Relaxed structures from a DFT study of Cu at the Σ9 (114)[1-10] symmetric tilt grain boundary in fcc Rh

They can include metastable forms and reference structures, such as a clean host or a free molecule. Learned potentials proposed many of the starting structures, and made any amorphous part.

A periodic cell (CuRh215), relaxed in r2SCAN with the first 32 atoms held:
216
Lattice="10.7498 0 0 5.3749 11.4019 0 0 0 24.5042" pbc="T T T"
Rh 3.359 2.843 0.064
Rh 6.047 2.843 0.064
Rh 8.734 2.843 0.064
Rh 11.422 2.843 0.064
Rh 6.047 10.683 0.658
Rh 8.734 10.683 0.658
Rh 11.422 10.683 0.658
Rh 14.109 10.683 0.658
Rh 3.359 6.33 1.08
Rh 6.047 6.33 1.08
Rh 8.734 6.33 1.08
Rh 11.422 6.33 1.08
Rh 2.016 1.375 1.727
Rh 4.703 1.375 1.727
Rh 7.39 1.375 1.727
Rh 10.078 1.375 1.727
Rh 3.359 7.076 22.777
Rh 6.047 7.076 22.777
Rh 8.734 7.076 22.777
Rh 11.422 7.076 22.777
Rh 2.016 0.629 23.424
Rh 4.703 0.629 23.424
Rh 7.39 0.629 23.424
Rh 10.078 0.629 23.424
Rh 4.703 4.982 23.847
Rh 7.39 4.982 23.847
Rh 10.078 4.982 23.847
Rh 12.766 4.982 23.847
Rh 4.703 8.544 24.44
Rh 7.39 8.544 24.44
Rh 10.078 8.544 24.44
Rh 12.766 8.544 24.44
Rh 2.014 4.12 2.223
Rh 4.699 4.123 2.242
Rh 7.393 4.124 2.241
Rh 10.078 4.12 2.223
Rh 6.046 8.625 2.241
Rh 8.734 8.624 2.241
Rh 11.421 8.624 2.24
Rh 14.107 8.624 2.241
Rh 6.047 11.062 3.201
Rh 8.734 11.061 3.199
Rh 11.422 11.061 3.199
Rh 14.11 11.061 3.199
Rh 4.703 6.625 3.375
Rh 7.391 6.625 3.374
Rh 10.079 6.619 3.376
Rh 12.764 6.619 3.376
Rh 3.358 2.26 3.848
Rh 6.047 2.264 3.846
Rh 8.735 2.26 3.848
Rh 11.421 2.266 3.846
Rh 4.703 9.165 4.447
Rh 7.39 9.165 4.447
Rh 10.079 9.162 4.444
Rh 12.764 9.162 4.445
Rh 3.36 4.721 4.647
Rh 6.046 4.724 4.648
Rh 8.732 4.721 4.647
Rh 11.421 4.721 4.659
Rh 2.02 0.369 5.334
Rh 4.705 0.376 5.33
Rh 7.389 0.375 5.33
Rh 10.074 0.37 5.334
Rh 6.047 7.224 5.628
Rh 8.736 7.221 5.63
Rh 11.421 7.222 5.637
Rh 14.106 7.221 5.63
Rh 2.013 2.846 6.132
Rh 4.703 2.849 6.128
Rh 7.39 2.848 6.128
Rh 10.08 2.846 6.131
Rh 6.047 9.887 6.632
Rh 8.741 9.871 6.631
Rh 11.421 9.869 6.633
Rh 14.103 9.871 6.631
Rh 4.703 5.322 6.919
Rh 7.389 5.321 6.919
Rh 10.08 5.319 6.921
Rh 12.762 5.319 6.921
Rh 0.672 0.983 7.61
Rh 3.361 0.978 7.604
Rh 6.047 0.97 7.605
Rh 8.733 0.977 7.604
Rh 4.701 7.939 7.807
Rh 7.392 7.939 7.807
Rh 10.082 7.918 7.821
Rh 12.761 7.918 7.82
Rh 3.352 3.441 8.408
Rh 6.047 3.431 8.409
Rh 8.742 3.44 8.407
Rh 11.421 3.451 8.413
Rh 7.393 10.48 8.88
Rh 10.08 10.474 8.885
Rh 12.762 10.474 8.884
Rh 15.45 10.48 8.88
Rh 3.375 6.036 9.048
Rh 8.717 6.036 9.048
Cu 11.421 6.034 9.043
Rh 6.046 6.042 9.053
Rh 2.018 1.582 10.032
Rh 4.705 1.581 10.026
Rh 7.39 1.581 10.026
Rh 10.077 1.582 10.031
Rh 6.047 8.481 10.013
Rh 8.738 8.471 10.011
Rh 11.422 8.462 10.015
Rh 14.107 8.471 10.01
Rh 4.702 4.325 10.528
Rh 7.391 4.325 10.528
Rh 10.077 4.347 10.52
Rh 12.766 4.347 10.52
Rh 11.421 10.747 11.186
Rh 6.046 10.777 11.171
Rh 8.732 10.771 11.171
Rh 14.11 10.77 11.171
Rh 3.356 6.418 11.589
Rh 6.046 6.421 11.594
Rh 8.736 6.418 11.589
Rh 11.421 6.414 11.572
Rh 3.351 2.861 12.177
Rh 6.046 2.858 12.187
Rh 8.74 2.861 12.178
Rh 11.421 2.862 12.178
Rh 4.701 8.556 12.315
Rh 7.39 8.556 12.315
Rh 10.079 8.553 12.32
Rh 12.762 8.553 12.32
Rh 2.015 0.722 12.906
Rh 4.7 0.724 12.9
Rh 7.391 0.724 12.9
Rh 10.076 0.722 12.906
Rh 4.702 5.077 13.331
Rh 7.392 5.077 13.331
Rh 10.081 5.078 13.324
Rh 12.762 5.077 13.324
Rh 6.046 10.03 13.974
Rh 8.732 10.028 13.974
Rh 11.421 10.027 13.975
Rh 14.11 10.029 13.974
Rh 2.014 2.783 14.486
Rh 4.7 2.78 14.485
Rh 7.393 2.78 14.485
Rh 10.079 2.783 14.486
Rh 6.047 7.281 14.476
Rh 8.734 7.284 14.477
Rh 11.422 7.277 14.473
Rh 14.109 7.284 14.477
Rh 2.015 0.342 15.445
Rh 4.703 0.344 15.443
Rh 7.39 0.344 15.443
Rh 10.077 0.342 15.445
Rh 3.36 4.784 15.623
Rh 6.047 4.781 15.622
Rh 8.734 4.784 15.623
Rh 11.421 4.785 15.623
Rh 4.704 9.137 16.093
Rh 7.391 9.137 16.093
Rh 10.078 9.138 16.093
Rh 12.765 9.138 16.093
Rh 3.358 2.239 16.692
Rh 6.047 2.239 16.691
Rh 8.735 2.239 16.692
Rh 11.421 2.239 16.691
Rh 4.702 6.679 16.901
Rh 7.389 6.679 16.901
Rh 10.077 6.679 16.9
Rh 12.764 6.679 16.901
Rh 6.046 11.025 17.576
Rh 8.734 11.025 17.575
Rh 11.421 11.025 17.574
Rh 14.107 11.025 17.575
Rh 2.015 4.18 17.876
Rh 4.703 4.179 17.875
Rh 7.391 4.179 17.875
Rh 10.078 4.18 17.876
Rh 6.046 8.553 18.376
Rh 8.733 8.553 18.376
Rh 11.421 8.553 18.376
Rh 14.109 8.553 18.376
Rh 2.014 1.525 18.876
Rh 4.702 1.525 18.875
Rh 7.39 1.525 18.875
Rh 10.077 1.525 18.876
Rh 3.359 6.081 19.176
Rh 6.047 6.081 19.176
Rh 8.734 6.081 19.176
Rh 11.422 6.081 19.176
Rh 7.391 10.427 19.851
Rh 10.078 10.427 19.851
Rh 12.766 10.427 19.851
Rh 15.453 10.427 19.851
Rh 3.359 3.465 20.059
Rh 6.046 3.465 20.058
Rh 8.733 3.465 20.059
Rh 11.421 3.465 20.059
Rh 4.701 7.969 20.659
Rh 7.389 7.969 20.659
Rh 10.077 7.969 20.659
Rh 12.764 7.969 20.659
Rh 0.671 0.921 21.129
Rh 3.359 0.921 21.129
Rh 6.046 0.921 21.129
Rh 8.733 0.921 21.129
Rh 4.702 5.362 21.307
Rh 7.39 5.362 21.307
Rh 10.077 5.362 21.306
Rh 12.765 5.362 21.306
Rh 2.015 2.924 22.264
Rh 4.702 2.924 22.264
Rh 7.39 2.924 22.264
Rh 10.077 2.924 22.264
Rh 6.046 9.823 22.28
Rh 8.733 9.823 22.28
Rh 11.421 9.823 22.278
Rh 14.108 9.823 22.28

A periodic cell (CuRh215), relaxed in r2SCAN with the first 32 atoms held:
216
Lattice="10.7498 0 0 5.3749 11.4019 0 0 0 24.5042" pbc="T T T"
Rh 3.359 2.843 0.064
Rh 6.047 2.843 0.064
Rh 8.734 2.843 0.064
Rh 11.422 2.843 0.064
Rh 6.047 10.683 0.658
Rh 8.734 10.683 0.658
Rh 11.422 10.683 0.658
Rh 14.109 10.683 0.658
Rh 3.359 6.33 1.08
Rh 6.047 6.33 1.08
Rh 8.734 6.33 1.08
Rh 11.422 6.33 1.08
Rh 2.016 1.375 1.727
Rh 4.703 1.375 1.727
Rh 7.39 1.375 1.727
Rh 10.078 1.375 1.727
Rh 3.359 7.076 22.777
Rh 6.047 7.076 22.777
Rh 8.734 7.076 22.777
Rh 11.422 7.076 22.777
Rh 2.016 0.629 23.424
Rh 4.703 0.629 23.424
Rh 7.39 0.629 23.424
Rh 10.078 0.629 23.424
Rh 4.703 4.982 23.847
Rh 7.39 4.982 23.847
Rh 10.078 4.982 23.847
Rh 12.766 4.982 23.847
Rh 4.703 8.544 24.44
Rh 7.39 8.544 24.44
Rh 10.078 8.544 24.44
Rh 12.766 8.544 24.44
Rh 2.013 4.121 2.228
Rh 4.701 4.124 2.229
Rh 7.389 4.123 2.229
Rh 10.077 4.121 2.228
Rh 6.045 8.623 2.241
Rh 8.733 8.625 2.24
Rh 11.42 8.625 2.24
Rh 14.107 8.625 2.24
Rh 6.047 11.062 3.199
Rh 8.735 11.062 3.199
Rh 11.422 11.063 3.199
Rh 14.109 11.063 3.199
Rh 4.7 6.624 3.382
Rh 7.393 6.624 3.382
Rh 10.078 6.622 3.373
Rh 12.765 6.622 3.373
Rh 3.359 2.267 3.845
Rh 6.046 2.268 3.845
Rh 8.734 2.267 3.845
Rh 11.421 2.267 3.848
Rh 4.702 9.168 4.444
Rh 7.39 9.168 4.444
Rh 10.078 9.166 4.445
Rh 12.764 9.166 4.445
Rh 3.357 4.724 4.652
Rh 6.046 4.725 4.655
Rh 8.734 4.724 4.652
Rh 11.421 4.727 4.656
Rh 2.015 0.379 5.329
Rh 4.704 0.378 5.331
Rh 7.389 0.378 5.33
Rh 10.079 0.379 5.329
Rh 6.047 7.224 5.625
Rh 8.736 7.226 5.63
Rh 11.421 7.225 5.633
Rh 14.106 7.226 5.63
Rh 2.019 2.847 6.134
Rh 10.074 2.847 6.134
Rh 4.704 2.853 6.128
Rh 7.389 2.853 6.128
Rh 6.046 9.878 6.627
Rh 8.735 9.88 6.63
Rh 11.421 9.872 6.632
Rh 14.108 9.88 6.63
Rh 4.7 5.324 6.929
Rh 7.392 5.324 6.929
Rh 10.079 5.325 6.932
Rh 12.763 5.325 6.932
Rh 0.672 0.988 7.608
Rh 3.36 0.98 7.6
Rh 6.047 0.974 7.609
Rh 8.734 0.98 7.6
Rh 4.701 7.939 7.808
Rh 7.392 7.939 7.809
Rh 10.078 7.939 7.816
Rh 12.765 7.939 7.816
Rh 3.361 3.438 8.412
Rh 6.047 3.432 8.414
Rh 8.733 3.438 8.412
Rh 11.422 3.45 8.411
Rh 7.391 10.485 8.876
Rh 10.079 10.481 8.877
Rh 12.763 10.481 8.877
Rh 15.452 10.485 8.876
Rh 3.355 6.048 9.059
Rh 6.046 6.04 9.056
Rh 8.737 6.048 9.059
Rh 11.421 6.046 9.068
Rh 2.017 1.581 10.026
Rh 4.706 1.577 10.032
Rh 7.389 1.576 10.032
Rh 10.078 1.581 10.026
Rh 6.047 8.479 10.011
Rh 8.729 8.485 10.011
Cu 11.422 8.467 9.994
Rh 14.115 8.485 10.01
Rh 4.704 4.327 10.531
Rh 7.39 4.327 10.531
Rh 10.079 4.328 10.537
Rh 12.764 4.328 10.537
Rh 11.421 10.743 11.16
Rh 6.046 10.777 11.167
Rh 8.736 10.773 11.166
Rh 14.106 10.772 11.165
Rh 3.356 6.422 11.594
Rh 6.046 6.422 11.596
Rh 8.736 6.422 11.594
Rh 11.421 6.428 11.592
Rh 11.421 2.85 12.188
Rh 3.36 2.85 12.187
Rh 6.046 2.851 12.188
Rh 8.732 2.85 12.187
Rh 4.696 8.556 12.315
Rh 7.395 8.556 12.315
Rh 10.082 8.564 12.284
Rh 12.758 8.565 12.283
Rh 2.017 0.712 12.907
Rh 4.706 0.711 12.905
Rh 7.385 0.711 12.905
Rh 10.074 0.712 12.907
Rh 4.702 5.07 13.328
Rh 7.39 5.071 13.329
Rh 10.078 5.074 13.335
Rh 12.765 5.075 13.335
Rh 6.046 10.022 13.974
Rh 8.735 10.021 13.976
Rh 11.42 10.019 13.955
Rh 14.106 10.02 13.976
Rh 2.015 2.773 14.489
Rh 4.702 2.774 14.489
Rh 7.39 2.774 14.489
Rh 10.077 2.773 14.489
Rh 6.047 7.278 14.471
Rh 8.735 7.279 14.475
Rh 11.422 7.281 14.457
Rh 14.108 7.278 14.475
Rh 2.017 0.334 15.445
Rh 4.704 0.336 15.445
Rh 7.389 0.336 15.445
Rh 10.076 0.334 15.445
Rh 3.357 4.779 15.62
Rh 6.047 4.777 15.623
Rh 8.736 4.779 15.62
Rh 11.421 4.778 15.623
Rh 4.703 9.131 16.093
Rh 7.391 9.132 16.093
Rh 10.081 9.133 16.091
Rh 12.763 9.133 16.091
Rh 3.359 2.233 16.692
Rh 6.046 2.233 16.693
Rh 8.733 2.233 16.693
Rh 11.421 2.231 16.693
Rh 4.702 6.674 16.899
Rh 7.389 6.674 16.898
Rh 10.077 6.675 16.901
Rh 12.764 6.675 16.901
Rh 6.046 11.021 17.576
Rh 8.734 11.021 17.577
Rh 11.421 11.021 17.575
Rh 14.108 11.021 17.576
Rh 2.015 4.174 17.875
Rh 4.702 4.175 17.875
Rh 7.391 4.175 17.875
Rh 10.078 4.174 17.875
Rh 6.046 8.549 18.375
Rh 8.734 8.549 18.375
Rh 11.421 8.549 18.375
Rh 14.108 8.549 18.375
Rh 2.014 1.521 18.877
Rh 4.702 1.521 18.877
Rh 7.39 1.521 18.877
Rh 10.077 1.521 18.877
Rh 3.359 6.077 19.174
Rh 6.047 6.076 19.174
Rh 8.734 6.077 19.174
Rh 11.422 6.077 19.175
Rh 7.39 10.424 19.851
Rh 10.078 10.424 19.852
Rh 12.765 10.424 19.852
Rh 15.453 10.424 19.851
Rh 3.359 3.463 20.059
Rh 6.046 3.462 20.06
Rh 8.733 3.463 20.059
Rh 11.421 3.463 20.058
Rh 4.701 7.966 20.657
Rh 7.389 7.966 20.657
Rh 10.076 7.967 20.659
Rh 12.764 7.966 20.658
Rh 0.671 0.918 21.13
Rh 3.358 0.918 21.13
Rh 6.046 0.919 21.13
Rh 8.734 0.918 21.13
Rh 4.702 5.36 21.306
Rh 7.39 5.36 21.306
Rh 10.077 5.36 21.306
Rh 12.765 5.36 21.306
Rh 2.015 2.923 22.264
Rh 4.702 2.923 22.264
Rh 7.39 2.923 22.264
Rh 10.077 2.923 22.264
Rh 6.045 9.82 22.281
Rh 8.733 9.821 22.279
Rh 11.42 9.822 22.282
Rh 14.108 9.821 22.278

A periodic cell (CuRh215), relaxed in r2SCAN with the first 32 atoms held:
216
Lattice="10.7498 0 0 5.3749 11.4019 0 0 0 24.5042" pbc="T T T"
Rh 3.359 2.843 0.064
Rh 6.047 2.843 0.064
Rh 8.734 2.843 0.064
Rh 11.422 2.843 0.064
Rh 6.047 10.683 0.658
Rh 8.734 10.683 0.658
Rh 11.422 10.683 0.658
Rh 14.109 10.683 0.658
Rh 3.359 6.33 1.08
Rh 6.047 6.33 1.08
Rh 8.734 6.33 1.08
Rh 11.422 6.33 1.08
Rh 2.016 1.375 1.727
Rh 4.703 1.375 1.727
Rh 7.39 1.375 1.727
Rh 10.078 1.375 1.727
Rh 3.359 7.076 22.777
Rh 6.047 7.076 22.777
Rh 8.734 7.076 22.777
Rh 11.422 7.076 22.777
Rh 2.016 0.629 23.424
Rh 4.703 0.629 23.424
Rh 7.39 0.629 23.424
Rh 10.078 0.629 23.424
Rh 4.703 4.982 23.847
Rh 7.39 4.982 23.847
Rh 10.078 4.982 23.847
Rh 12.766 4.982 23.847
Rh 4.703 8.544 24.44
Rh 7.39 8.544 24.44
Rh 10.078 8.544 24.44
Rh 12.766 8.544 24.44
Rh 2.014 4.121 2.227
Rh 4.702 4.122 2.226
Rh 7.389 4.121 2.227
Rh 10.076 4.121 2.227
Rh 6.045 8.623 2.241
Rh 8.733 8.624 2.24
Rh 11.421 8.624 2.24
Rh 14.108 8.624 2.24
Rh 6.047 11.062 3.199
Rh 8.734 11.063 3.199
Rh 11.422 11.062 3.199
Rh 14.109 11.063 3.199
Rh 4.703 6.62 3.375
Rh 7.391 6.62 3.376
Rh 10.078 6.62 3.375
Rh 12.765 6.62 3.375
Rh 3.359 2.268 3.847
Rh 6.047 2.267 3.848
Rh 8.734 2.268 3.847
Rh 11.421 2.265 3.847
Rh 4.702 9.165 4.444
Rh 7.39 9.165 4.444
Rh 10.077 9.166 4.444
Rh 12.766 9.166 4.444
Rh 3.357 4.725 4.661
Rh 6.046 4.724 4.656
Rh 8.735 4.726 4.661
Rh 11.421 4.723 4.652
Rh 2.016 0.379 5.33
Rh 4.704 0.379 5.33
Rh 7.39 0.379 5.33
Rh 10.077 0.379 5.33
Rh 6.047 7.225 5.628
Rh 8.734 7.226 5.629
Rh 11.422 7.223 5.627
Rh 14.109 7.226 5.629
Rh 2.014 2.849 6.133
Rh 10.079 2.849 6.133
Rh 4.701 2.85 6.134
Rh 7.392 2.85 6.134
Rh 6.047 9.881 6.628
Rh 8.733 9.878 6.627
Rh 11.421 9.878 6.626
Rh 14.11 9.878 6.627
Rh 4.703 5.324 6.93
Rh 7.39 5.324 6.93
Rh 10.075 5.321 6.925
Rh 12.767 5.321 6.925
Rh 0.672 0.977 7.604
Rh 3.362 0.972 7.61
Rh 6.047 0.975 7.606
Rh 8.732 0.972 7.609
Rh 4.703 7.938 7.811
Rh 7.391 7.938 7.811
Rh 10.083 7.935 7.813
Rh 12.761 7.935 7.813
Rh 3.356 3.434 8.418
Rh 6.047 3.434 8.413
Rh 8.738 3.434 8.417
Rh 11.422 3.439 8.433
Rh 7.39 10.48 8.882
Rh 10.08 10.478 8.882
Rh 12.762 10.478 8.882
Rh 15.453 10.48 8.882
Rh 3.36 6.043 9.061
Rh 6.047 6.041 9.057
Rh 8.733 6.043 9.061
Rh 11.422 6.044 9.056
Rh 2.017 1.58 10.034
Rh 4.705 1.576 10.032
Rh 7.39 1.576 10.032
Rh 10.078 1.58 10.034
Rh 6.048 8.479 10.012
Rh 8.738 8.475 10.019
Rh 11.423 8.465 10.007
Rh 14.107 8.475 10.019
Rh 4.701 4.322 10.53
Rh 7.393 4.322 10.53
Rh 10.081 4.348 10.539
Rh 12.763 4.349 10.539
Rh 6.047 10.768 11.176
Rh 8.735 10.776 11.171
Rh 11.422 10.752 11.183
Rh 14.108 10.776 11.171
Rh 3.376 6.418 11.596
Rh 6.046 6.422 11.6
Rh 8.717 6.418 11.596
Cu 11.421 6.418 11.598
Rh 3.354 2.859 12.191
Rh 6.046 2.854 12.186
Rh 8.738 2.859 12.191
Rh 11.421 2.862 12.188
Rh 10.084 8.526 12.318
Rh 12.758 8.525 12.319
Rh 4.696 8.561 12.316
Rh 7.396 8.561 12.316
Rh 2.016 0.72 12.907
Rh 4.705 0.717 12.908
Rh 7.387 0.717 12.909
Rh 10.076 0.72 12.906
Rh 4.702 5.064 13.333
Rh 7.391 5.064 13.333
Rh 10.085 5.09 13.326
Rh 12.758 5.09 13.326
Rh 6.046 10.027 13.975
Rh 8.739 10.025 13.968
Rh 11.421 10.013 13.969
Rh 14.103 10.025 13.968
Rh 2.014 2.778 14.488
Rh 4.703 2.774 14.491
Rh 7.39 2.774 14.491
Rh 10.079 2.778 14.488
Rh 6.047 7.28 14.472
Rh 8.729 7.28 14.478
Rh 11.422 7.272 14.46
Rh 14.116 7.28 14.478
Rh 2.018 0.338 15.444
Rh 4.705 0.337 15.447
Rh 7.389 0.337 15.446
Rh 10.075 0.338 15.444
Rh 3.358 4.779 15.62
Rh 6.047 4.779 15.626
Rh 8.735 4.779 15.62
Rh 11.422 4.787 15.608
Rh 4.702 9.136 16.09
Rh 7.393 9.136 16.09
Rh 10.079 9.133 16.092
Rh 12.766 9.133 16.091
Rh 3.358 2.233 16.694
Rh 6.047 2.235 16.694
Rh 8.735 2.233 16.694
Rh 11.422 2.236 16.692
Rh 4.701 6.677 16.9
Rh 7.39 6.677 16.9
Rh 10.077 6.675 16.9
Rh 12.764 6.675 16.9
Rh 6.046 11.024 17.576
Rh 8.733 11.022 17.577
Rh 11.421 11.021 17.577
Rh 14.109 11.022 17.577
Rh 2.014 4.176 17.874
Rh 4.701 4.178 17.873
Rh 7.393 4.178 17.873
Rh 10.08 4.176 17.874
Rh 11.421 8.55 18.375
Rh 6.047 8.551 18.373
Rh 8.735 8.55 18.374
Rh 14.108 8.55 18.374
Rh 2.015 1.522 18.877
Rh 4.702 1.522 18.877
Rh 7.39 1.522 18.877
Rh 10.077 1.522 18.877
Rh 3.36 6.078 19.175
Rh 6.047 6.078 19.175
Rh 8.734 6.078 19.175
Rh 11.422 6.078 19.175
Rh 7.391 10.425 19.851
Rh 10.078 10.425 19.852
Rh 12.766 10.425 19.851
Rh 15.453 10.425 19.851
Rh 3.359 3.464 20.059
Rh 6.046 3.465 20.058
Rh 8.734 3.464 20.059
Rh 11.421 3.463 20.058
Rh 4.702 7.967 20.658
Rh 7.389 7.967 20.658
Rh 10.077 7.967 20.659
Rh 12.764 7.967 20.659
Rh 0.671 0.919 21.129
Rh 3.359 0.919 21.13
Rh 6.046 0.919 21.129
Rh 8.734 0.919 21.13
Rh 4.702 5.361 21.306
Rh 7.39 5.361 21.306
Rh 10.077 5.361 21.306
Rh 12.765 5.361 21.306
Rh 2.015 2.923 22.264
Rh 4.702 2.923 22.264
Rh 7.39 2.923 22.263
Rh 10.078 2.923 22.264
Rh 6.046 9.822 22.279
Rh 8.733 9.821 22.28
Rh 11.42 9.823 22.279
Rh 14.108 9.822 22.28

A periodic cell (CuRh215), relaxed in r2SCAN with the first 32 atoms held:
216
Lattice="10.7498 0 0 5.3749 11.4019 0 0 0 24.5042" pbc="T T T"
Rh 3.359 2.843 0.064
Rh 6.047 2.843 0.064
Rh 8.734 2.843 0.064
Rh 11.422 2.843 0.064
Rh 6.047 10.683 0.658
Rh 8.734 10.683 0.658
Rh 11.422 10.683 0.658
Rh 14.109 10.683 0.658
Rh 3.359 6.33 1.08
Rh 6.047 6.33 1.08
Rh 8.734 6.33 1.08
Rh 11.422 6.33 1.08
Rh 2.016 1.375 1.727
Rh 4.703 1.375 1.727
Rh 7.39 1.375 1.727
Rh 10.078 1.375 1.727
Rh 3.359 7.076 22.777
Rh 6.047 7.076 22.777
Rh 8.734 7.076 22.777
Rh 11.422 7.076 22.777
Rh 2.016 0.629 23.424
Rh 4.703 0.629 23.424
Rh 7.39 0.629 23.424
Rh 10.078 0.629 23.424
Rh 4.703 4.982 23.847
Rh 7.39 4.982 23.847
Rh 10.078 4.982 23.847
Rh 12.766 4.982 23.847
Rh 4.703 8.544 24.44
Rh 7.39 8.544 24.44
Rh 10.078 8.544 24.44
Rh 12.766 8.544 24.44
Rh 2.014 4.121 2.227
Rh 4.701 4.118 2.227
Rh 7.389 4.118 2.231
Rh 10.077 4.118 2.228
Rh 6.045 8.622 2.241
Rh 8.733 8.622 2.24
Rh 11.421 8.623 2.24
Rh 14.108 8.622 2.24
Rh 6.048 11.059 3.2
Rh 8.734 11.059 3.2
Rh 11.422 11.06 3.199
Rh 14.109 11.06 3.199
Rh 4.702 6.618 3.375
Rh 7.391 6.619 3.375
Rh 10.078 6.618 3.375
Rh 12.765 6.618 3.376
Rh 3.358 2.262 3.845
Rh 11.423 2.262 3.845
Rh 6.043 2.261 3.853
Rh 8.738 2.261 3.852
Rh 4.701 9.161 4.444
Rh 7.39 9.163 4.446
Rh 10.079 9.161 4.444
Rh 12.765 9.161 4.445
Rh 3.357 4.72 4.655
Rh 6.046 4.723 4.651
Rh 8.733 4.723 4.651
Rh 11.422 4.72 4.655
Rh 2.016 0.372 5.334
Rh 4.701 0.369 5.333
Rh 7.39 0.372 5.33
Rh 10.08 0.369 5.332
Rh 6.046 7.219 5.629
Rh 8.735 7.22 5.629
Rh 11.422 7.218 5.629
Rh 14.108 7.218 5.629
Rh 2.015 2.843 6.134
Rh 4.703 2.844 6.125
Rh 7.39 2.845 6.125
Rh 10.078 2.843 6.125
Rh 6.041 9.862 6.632
Rh 8.74 9.862 6.632
Rh 11.423 9.87 6.63
Rh 14.107 9.87 6.63
Rh 4.697 5.313 6.932
Rh 7.39 5.317 6.925
Rh 10.083 5.313 6.932
Rh 12.765 5.311 6.939
Rh 0.675 0.967 7.609
Rh 3.357 0.967 7.609
Rh 6.047 0.969 7.602
Rh 8.735 0.969 7.602
Rh 4.698 7.923 7.816
Rh 7.391 7.935 7.813
Rh 10.084 7.923 7.816
Rh 12.765 7.924 7.816
Rh 3.359 3.424 8.419
Rh 6.045 3.429 8.403
Rh 8.736 3.428 8.403
Rh 11.422 3.424 8.419
Rh 7.39 10.47 8.882
Rh 10.08 10.476 8.884
Rh 12.765 10.476 8.884
Rh 15.45 10.475 8.884
Rh 3.351 6.026 9.066
Rh 6.046 6.034 9.052
Rh 8.734 6.034 9.052
Rh 11.429 6.026 9.066
Rh 2.016 1.569 10.026
Rh 4.699 1.581 10.03
Rh 7.391 1.571 10.034
Rh 10.084 1.581 10.03
Rh 6.046 8.472 10.016
Rh 8.736 8.472 10.016
Rh 11.425 8.47 10.019
Rh 14.107 8.47 10.02
Rh 4.721 4.317 10.522
Rh 7.391 4.317 10.523
Rh 10.06 4.317 10.523
Cu 12.766 4.324 10.512
Rh 6.045 10.763 11.179
Rh 8.736 10.763 11.179
Rh 11.421 10.767 11.18
Rh 14.11 10.767 11.179
Rh 3.357 6.402 11.588
Rh 6.045 6.413 11.588
Rh 8.735 6.412 11.588
Rh 11.423 6.401 11.588
Rh 3.351 2.888 12.163
Rh 6.042 2.862 12.197
Rh 8.738 2.862 12.197
Rh 11.429 2.888 12.163
Rh 4.701 8.54 12.324
Rh 7.389 8.549 12.32
Rh 10.078 8.54 12.324
Rh 12.764 8.541 12.325
Rh 2.015 0.743 12.886
Rh 4.696 0.733 12.901
Rh 7.39 0.726 12.903
Rh 10.084 0.733 12.901
Rh 4.704 5.087 13.337
Rh 7.39 5.083 13.336
Rh 10.076 5.087 13.338
Rh 12.765 5.09 13.326
Rh 6.046 10.036 13.963
Rh 8.733 10.036 13.963
Rh 11.419 10.039 13.967
Rh 14.11 10.039 13.967
Rh 2.016 2.793 14.471
Rh 4.699 2.787 14.487
Rh 7.391 2.785 14.491
Rh 10.082 2.787 14.487
Rh 6.048 7.288 14.485
Rh 8.734 7.289 14.485
Rh 11.423 7.289 14.488
Rh 14.109 7.29 14.488
Rh 4.701 0.347 15.442
Rh 7.391 0.347 15.444
Rh 10.08 0.347 15.442
Rh 2.015 0.35 15.434
Rh 3.357 4.786 15.627
Rh 6.046 4.787 15.627
Rh 8.735 4.787 15.627
Rh 11.424 4.786 15.627
Rh 4.705 9.145 16.092
Rh 7.391 9.146 16.088
Rh 10.078 9.144 16.092
Rh 12.766 9.143 16.089
Rh 3.357 2.243 16.689
Rh 6.045 2.243 16.692
Rh 8.736 2.243 16.692
Rh 11.424 2.243 16.69
Rh 4.702 6.684 16.903
Rh 7.389 6.684 16.902
Rh 10.077 6.684 16.903
Rh 12.764 6.683 16.903
Rh 6.048 11.03 17.573
Rh 8.732 11.03 17.573
Rh 11.42 11.03 17.574
Rh 14.109 11.03 17.574
Rh 2.016 4.182 17.879
Rh 4.702 4.182 17.878
Rh 7.391 4.182 17.878
Rh 10.079 4.182 17.878
Rh 6.047 8.557 18.374
Rh 8.734 8.557 18.375
Rh 11.421 8.558 18.375
Rh 14.109 8.558 18.375
Rh 2.015 1.528 18.875
Rh 4.701 1.528 18.875
Rh 7.39 1.528 18.873
Rh 10.078 1.528 18.875
Rh 3.36 6.085 19.177
Rh 6.047 6.084 19.176
Rh 8.734 6.084 19.176
Rh 11.422 6.085 19.177
Rh 7.391 10.43 19.849
Rh 10.078 10.43 19.85
Rh 12.766 10.431 19.848
Rh 15.454 10.43 19.85
Rh 3.359 3.467 20.061
Rh 6.046 3.467 20.059
Rh 8.734 3.467 20.059
Rh 11.421 3.467 20.061
Rh 4.702 7.971 20.659
Rh 7.389 7.972 20.659
Rh 10.076 7.972 20.659
Rh 12.764 7.972 20.659
Rh 0.671 0.922 21.13
Rh 3.359 0.922 21.13
Rh 6.046 0.923 21.128
Rh 8.734 0.922 21.128
Rh 4.703 5.363 21.307
Rh 7.39 5.363 21.307
Rh 10.077 5.363 21.307
Rh 12.765 5.364 21.307
Rh 2.015 2.924 22.264
Rh 4.703 2.925 22.264
Rh 7.39 2.924 22.264
Rh 10.077 2.925 22.264
Rh 6.046 9.824 22.279
Rh 8.733 9.824 22.279
Rh 11.42 9.824 22.278
Rh 14.108 9.824 22.278
